Relaxed surfaces of SmHf2Rh3 (P4/mmm)

Miller indices refer to the conventional cell with roughly a = 3.3 Å, c = 10.5 Å. A slab's termination, or an adsorbate's site, needn't be the most stable one. Unless it was free, the lattice is the bulk crystal's, which may come from another functional.

A (001) slab (4 Hf, 6 Rh and 2 Sm atoms), relaxed in RPBE:
12
Lattice="4.6671 0 0 0 4.6671 0 0 0 26.1275" pbc="T T F"
Sm 0 0 8.12
Rh 2.334 0 9.893
Rh 0 2.334 9.893
Hf 2.334 2.334 11.283
Hf 0 0 11.46
Rh 2.334 0 13.064
Rh 0 2.334 13.064
Hf 2.334 2.334 14.668
Hf 0 0 14.845
Rh 2.334 0 16.234
Rh 0 2.334 16.234
Sm 2.334 2.334 18.008

A (001) slab with N added as an adsorbate (8 Hf, 1 N, 12 Rh and 4 Sm atoms), relaxed in RPBE with the first 18 atoms held:
25
Lattice="4.6671 4.6671 0 -4.6671 4.6671 0 0 0 26.1275" pbc="T T F"
Sm 0 0 6.87
Sm 0 4.667 6.87
Rh 0 2.334 8.643
Rh -2.334 4.667 8.643
Rh 2.334 4.667 8.643
Rh 0 7.001 8.643
Hf -2.334 2.334 10.033
Hf 2.334 2.334 10.033
Hf 0 0 10.21
Hf 0 4.667 10.21
Rh 0 2.334 11.814
Rh -2.334 4.667 11.814
Rh 2.334 4.667 11.814
Rh 0 7.001 11.814
Hf -2.334 2.334 13.418
Hf 2.334 2.334 13.418
Hf 0 0 13.595
Hf 0 4.667 13.595
Rh 0 2.334 14.929
Rh -2.334 4.667 14.914
Rh 2.333 4.667 14.914
Rh 0 7.001 14.859
Sm -2.16 7 16.916
Sm 2.16 7 16.916
N 0 7.001 16.96

A (001) slab with O added as an adsorbate (8 Hf, 1 O, 12 Rh and 4 Sm atoms), relaxed in RPBE with the first 18 atoms held:
25
Lattice="4.6671 4.6671 0 -4.6671 4.6671 0 0 0 26.1275" pbc="T T F"
Sm 0 0 6.87
Sm 0 4.667 6.87
Rh 0 2.334 8.643
Rh -2.334 4.667 8.643
Rh 2.334 4.667 8.643
Rh 0 7.001 8.643
Hf -2.334 2.334 10.033
Hf 2.334 2.334 10.033
Hf 0 0 10.21
Hf 0 4.667 10.21
Rh 0 2.334 11.814
Rh -2.334 4.667 11.814
Rh 2.334 4.667 11.814
Rh 0 7.001 11.814
Hf -2.334 2.334 13.418
Hf 2.334 2.334 13.418
Hf 0 0 13.595
Hf 0 4.667 13.595
Rh 2.333 4.667 14.806
Rh -2.334 4.667 14.919
Rh -0.001 2.334 14.952
Rh -0.001 7 14.952
Sm 2.332 2.872 17.017
Sm 2.332 6.462 17.017
O 2.33 4.667 18.147

A (001) slab with O added as an adsorbate (8 Hf, 1 O, 12 Rh and 4 Sm atoms), relaxed in RPBE with the first 18 atoms held:
25
Lattice="4.6671 4.6671 0 -4.6671 4.6671 0 0 0 26.1275" pbc="T T F"
Sm 0 0 6.87
Sm 0 4.667 6.87
Rh 0 2.334 8.643
Rh -2.334 4.667 8.643
Rh 2.334 4.667 8.643
Rh 0 7.001 8.643
Hf -2.334 2.334 10.033
Hf 2.334 2.334 10.033
Hf 0 0 10.21
Hf 0 4.667 10.21
Rh 0 2.334 11.814
Rh -2.334 4.667 11.814
Rh 2.334 4.667 11.814
Rh 0 7.001 11.814
Hf -2.334 2.334 13.418
Hf 2.334 2.334 13.418
Hf 0 0 13.595
Hf 0 4.667 13.595
Rh 0 2.335 14.868
Rh -2.334 4.669 14.941
Rh 2.334 4.669 14.941
Rh 0 7.002 14.938
Sm -2.144 2.34 16.869
Sm 2.144 2.34 16.869
O 0 2.346 17.175

A (001) slab (8 Hf, 12 Rh and 4 Sm atoms), relaxed in RPBE with the first 18 atoms held:
24
Lattice="4.6671 4.6671 0 -4.6671 4.6671 0 0 0 26.1275" pbc="T T F"
Sm 0 0 6.87
Sm 0 4.667 6.87
Rh 0 2.334 8.643
Rh -2.334 4.667 8.643
Rh 2.334 4.667 8.643
Rh 0 7.001 8.643
Hf -2.334 2.334 10.033
Hf 2.334 2.334 10.033
Hf 0 0 10.21
Hf 0 4.667 10.21
Rh 0 2.334 11.814
Rh -2.334 4.667 11.814
Rh 2.334 4.667 11.814
Rh 0 7.001 11.814
Hf -2.334 2.334 13.418
Hf 2.334 2.334 13.418
Hf 0 0 13.595
Hf 0 4.667 13.595
Rh 0 2.334 14.98
Rh -2.334 4.667 14.977
Rh 2.333 4.667 14.983
Rh 0 7.001 14.98
Sm -2.334 2.341 16.747
Sm -2.334 6.993 16.747

A (001) slab with RhSm2 beyond the crystal's formula (2 Hf, 4 Rh and 3 Sm atoms), relaxed in r2SCAN:
9
Lattice="3.2432 0 0 0 3.2432 0 0 0 29.4269" pbc="T T F"
Sm 0 0 7.64
Rh 1.622 1.622 9.503
Hf 0 0 11.116
Rh 1.622 1.622 12.598
Sm 0 0 14.713
Rh 1.622 1.622 16.829
Hf 0 0 18.311
Rh 1.622 1.622 19.924
Sm 0 0 21.787

A (001) slab with Sm beyond the crystal's formula (2 Hf, 3 Rh and 2 Sm atoms), relaxed in r2SCAN:
7
Lattice="3.2432 0 0 0 3.2432 0 0 0 26.0559" pbc="T T F"
Sm 0 0 7.904
Rh 1.622 1.622 9.874
Hf 0 0 11.365
Rh 1.622 1.622 13.028
Hf 0 0 14.691
Rh 1.622 1.622 16.182
Sm 0 0 18.152

A (001) slab (4 Hf, 6 Rh and 2 Sm atoms), relaxed in r2SCAN:
12
Lattice="4.5866 0 0 0 4.5866 0 0 0 26.0559" pbc="T T F"
Sm 0 0 8.124
Rh 2.293 0 9.888
Rh 0 2.293 9.888
Hf 2.293 2.293 11.264
Hf 0 0 11.434
Rh 2.293 0 13.028
Rh 0 2.293 13.028
Hf 2.293 2.293 14.622
Hf 0 0 14.792
Rh 2.293 0 16.168
Rh 0 2.293 16.168
Sm 2.293 2.293 17.932
